Relaxed structures from a DFT study of the gas-phase reaction CoCp(CO)2 + Si(OH)(NH2)3 → Co(OSi(NH2)3)(CO)2 + CpH; second reactant: a molecular model of a silanol on nitride, surface modeled: silicon nitride

They can include metastable forms and fragments. Learned potentials proposed many of the starting structures.

A free molecule (2 C, 1 Co, 6 H, 3 N, 3 O and 1 Si atoms, triplet), relaxed in ωB97X-D3(BJ):
16
pbc="F F F"
Co -1.055 0.13 -1.351
C -0.886 -1.102 -2.754
O -0.756 -1.882 -3.574
C -2.914 0.088 -1.089
O -4.032 0.044 -0.883
N 0.486 1.34 2.017
H 0.015 2.228 2.041
H 0.965 1.114 2.872
Si 0.761 0.542 0.534
N -0.269 -0.934 0.375
H 0.218 -1.81 0.238
H -0.916 -1.063 1.143
N 2.378 -0.053 0.559
H 3.102 0.617 0.776
H 2.689 -0.649 -0.196
O 0.214 1.39 -0.71

A free molecule (2 C, 1 Co, 6 H, 3 N, 3 O and 1 Si atoms, singlet), relaxed in ωB97X-D3(BJ):
16
pbc="F F F"
Co -0.29 -1.55 -0.206
C -0.447 -2.951 0.877
O -0.538 -3.819 1.607
C -0.718 -2.438 -1.655
O -0.998 -2.985 -2.621
N -0.933 2.138 0.662
H -0.817 2.801 1.414
H -1.908 1.887 0.575
Si 0.259 0.914 0.497
N -0.03 0.199 -1.141
H -0.81 0.562 -1.676
H 0.784 0.195 -1.746
N 1.774 1.674 0.637
H 1.948 2.642 0.426
H 2.55 1.208 1.075
O 0.172 -0.477 1.276

The reactants' complex (7 C, 1 Co, 12 H, 3 N, 3 O and 1 Si atoms, singlet), relaxed in ωB97X-D3(BJ):
27
pbc="F F F"
Co 0.067 -0.21 1.744
C -1.045 -0.414 3.523
H -0.669 -0.248 4.531
C -0.999 -1.631 2.791
H -0.592 -2.577 3.15
C -1.626 -1.429 1.507
H -1.759 -2.183 0.733
C -2.003 -0.073 1.425
H -2.474 0.415 0.573
C -1.609 0.565 2.658
H -1.756 1.618 2.897
C 0.79 1.301 1.229
O 1.225 2.309 0.911
C 1.482 -1.165 1.351
O 2.389 -1.814 1.099
N 2.113 0.131 -1.749
H 2.442 -0.804 -1.561
H 2.873 0.728 -2.037
Si 0.555 0.355 -2.454
N 0.209 -0.088 -4.07
H 0.684 0.345 -4.846
H -0.102 -1.022 -4.283
N 0.345 2.05 -2.386
H 0.67 2.589 -1.6
H -0.418 2.492 -2.872
O -0.457 -0.64 -1.612
H -0.332 -0.6 -0.652
